Relaxed point defects in TiNbC2 (R-3m)

Each is one defect in a periodic cell, named by the atoms that it adds and removes. Nearby atoms may have rearranged, and its site needn't be the most stable one. Unless it was free, the lattice is the bulk crystal's, which may come from another functional.

Si in place of one Ti atom (C30Nb15SiTi14), relaxed in r2SCAN:
60
Lattice="4.6795 -6.304 -5.0814 3.1197 -7.2046 5.0814 -7.7992 -0.9006 -5.0814" pbc="T T T"
Nb -1.559 -8.105 -7.604
Nb -3.122 -5.395 -7.606
C -1.557 -9.912 -6.328
C -3.119 -7.205 -6.326
C 0.007 -7.205 -6.327
C -4.685 -4.498 -6.324
Ti 1.558 -11.699 -5.076
Ti 0 -9.004 -5.078
Ti -4.675 -6.305 -5.082
Ti -1.558 -6.303 -5.075
Ti 1.552 -6.3 -5.085
Ti -6.23 -3.608 -5.078
Ti -3.117 -3.604 -5.08
C 1.495 -13.545 -3.882
C 4.681 -8.033 -3.882
C 3.187 -5.442 -3.886
C -0.008 -10.811 -3.839
C 3.118 -10.806 -3.844
C -1.561 -8.106 -3.837
C 1.568 -8.102 -3.844
C -3.121 -5.405 -3.835
C 0.009 -5.406 -3.842
C -4.681 -2.702 -3.83
C -1.56 -2.7 -3.837
Nb 3.124 -12.6 -2.537
Nb -1.552 -9.911 -2.545
Nb 1.554 -9.902 -2.539
Nb 4.673 -9.914 -2.539
Nb -3.111 -7.204 -2.549
Nb 0 -7.205 -2.541
Nb 3.111 -7.205 -2.532
Nb -4.673 -4.496 -2.542
Nb -1.554 -4.507 -2.542
Nb 1.552 -4.498 -2.536
Nb -3.124 -1.809 -2.544
C 4.681 -11.708 -1.252
C 1.56 -11.709 -1.244
C -3.187 -8.967 -1.195
C -0.009 -9.003 -1.239
C 3.121 -9.004 -1.246
C -4.681 -6.376 -1.2
C -1.568 -6.307 -1.237
C 1.561 -6.303 -1.245
C -3.118 -3.604 -1.237
C 0.008 -3.598 -1.242
C -1.495 -0.865 -1.199
Ti 3.117 -10.806 -0.001
Ti 6.23 -10.802 -0.003
Ti -1.552 -8.109 0.003
Ti 1.558 -8.106 -0.006
Ti 4.675 -8.104 0.001
Ti 0 -5.405 -0.003
Ti -1.558 -2.71 -0.005
Si 0 0 0
C 4.685 -9.911 1.243
C -0.007 -7.204 1.245
C 3.119 -7.204 1.245
C 1.557 -4.497 1.247
Nb 3.122 -9.014 2.524
Nb 1.559 -6.304 2.522

Si in place of one Nb atom (C30Nb14SiTi15), relaxed in r2SCAN:
60
Lattice="4.6795 -6.304 -5.0814 3.1197 -7.2046 5.0814 -7.7992 -0.9006 -5.0814" pbc="T T T"
Nb -1.565 -8.105 -7.622
Nb -3.115 -5.404 -7.622
C -1.556 -9.907 -6.316
C -3.119 -7.203 -6.308
C -0.004 -7.206 -6.319
C -4.679 -4.5 -6.317
Ti -3.121 -9.001 -5.073
Ti 0.014 -9.017 -5.095
Ti -4.671 -6.309 -5.071
Ti -1.563 -6.305 -5.07
Ti 1.56 -6.304 -5.081
Ti -3.119 -3.588 -5.092
C 1.56 -13.51 -3.855
C -0.004 -10.806 -3.847
C 3.12 -10.812 -3.846
C -1.634 -8.061 -3.769
C 1.553 -8.104 -3.843
C 4.684 -8.102 -3.847
C -3.119 -5.485 -3.772
C -0.006 -5.407 -3.835
C 3.123 -5.402 -3.844
C -4.68 -2.705 -3.846
C -1.561 -2.701 -3.839
Nb 3.123 -12.609 -2.546
Nb -1.557 -9.898 -2.535
Nb 1.562 -9.907 -2.544
Nb 4.678 -9.906 -2.537
Si -3.12 -7.205 -2.541
Nb -0.007 -7.208 -2.539
Nb 3.117 -7.204 -2.536
Nb -4.683 -4.512 -2.546
Nb -1.568 -4.501 -2.535
Nb 1.557 -4.504 -2.535
Nb -3.117 -1.801 -2.546
C -3.12 -8.925 -1.31
C -4.605 -6.348 -1.313
C -1.634 -6.345 -1.311
C 1.555 -11.711 -1.235
C 4.686 -11.708 -1.239
C -0.002 -9.005 -1.234
C 3.119 -9.001 -1.235
C 1.558 -6.304 -1.235
C -3.126 -3.606 -1.241
C 0.001 -3.603 -1.242
C -1.553 -0.897 -1.246
Ti 3.117 -10.808 0
Ti 6.225 -10.795 0.014
Ti -4.676 -8.104 -0.011
Ti -1.568 -8.1 -0.01
Ti 1.544 -8.113 -0.011
Ti -3.118 -5.408 -0.009
Ti 0.016 -5.396 0.011
Ti -1.557 -2.701 0
Ti 1.559 -2.716 0.011
C 4.686 -9.903 1.241
C 0.002 -7.205 1.235
C 1.562 -4.504 1.234
C 3.194 -7.164 1.311
Nb 3.128 -9.008 2.535
Nb 1.567 -6.301 2.539

Si in place of one C atom (C29Nb15SiTi15), relaxed in r2SCAN:
60
Lattice="4.6795 -6.304 -5.0814 3.1197 -7.2046 5.0814 -7.7992 -0.9006 -5.0814" pbc="T T T"
Nb -1.478 -8.148 -7.706
Nb -3.114 -5.313 -7.711
C -1.56 -9.921 -6.324
C 0.016 -7.197 -6.326
C -4.685 -4.491 -6.317
Si -3.12 -7.203 -6.219
Ti 0.002 -9.006 -5.083
Ti 1.58 -6.301 -5.104
Ti -3.117 -3.6 -5.078
Ti -1.403 -6.216 -4.998
C 1.567 -13.505 -3.86
C 0.001 -10.784 -3.864
C 1.54 -8.117 -3.863
C 4.677 -8.109 -3.856
C 3.119 -5.403 -3.854
C -4.656 -2.711 -3.864
C 3.117 -10.808 -3.844
C -1.555 -8.108 -3.835
C -3.116 -5.396 -3.834
C 0.033 -5.385 -3.815
C -1.56 -2.702 -3.839
Nb 3.043 -7.254 -2.627
Nb -3.119 -7.204 -2.555
Nb 3.13 -12.608 -2.549
Nb -1.558 -9.901 -2.523
Nb 1.569 -9.912 -2.533
Nb 4.677 -9.913 -2.544
Nb -0.006 -7.206 -2.519
Nb -4.673 -4.503 -2.526
Nb -1.569 -4.493 -2.526
Nb 1.556 -4.501 -2.533
Nb -3.113 -1.797 -2.539
C -4.676 -6.308 -1.251
C 1.575 -11.7 -1.243
C 4.682 -11.71 -1.247
C -3.122 -9 -1.248
C 0.001 -9.006 -1.241
C 3.112 -9.017 -1.235
C -1.565 -6.305 -1.245
C 1.543 -6.305 -1.233
C -3.121 -3.601 -1.243
C -0.006 -3.599 -1.241
C -1.558 -0.9 -1.244
Ti 3.116 -10.805 -0.008
Ti 6.243 -10.824 -0.018
Ti -1.554 -8.096 -0.008
Ti 1.553 -8.105 0.004
Ti -3.107 -5.404 -0.013
Ti -0.023 -5.405 -0.002
Ti -1.556 -2.712 -0.015
Ti 1.544 -2.69 -0.014
Ti 4.677 -8.283 0.084
Ti 2.962 -5.315 0.083
C 0 -7.207 1.238
C 3.112 -7.21 1.249
C 4.68 -9.945 1.265
C 1.523 -4.484 1.263
Nb 3.103 -9.004 2.548
Nb 1.554 -6.313 2.541
Ti 3.121 -7.204 5.067
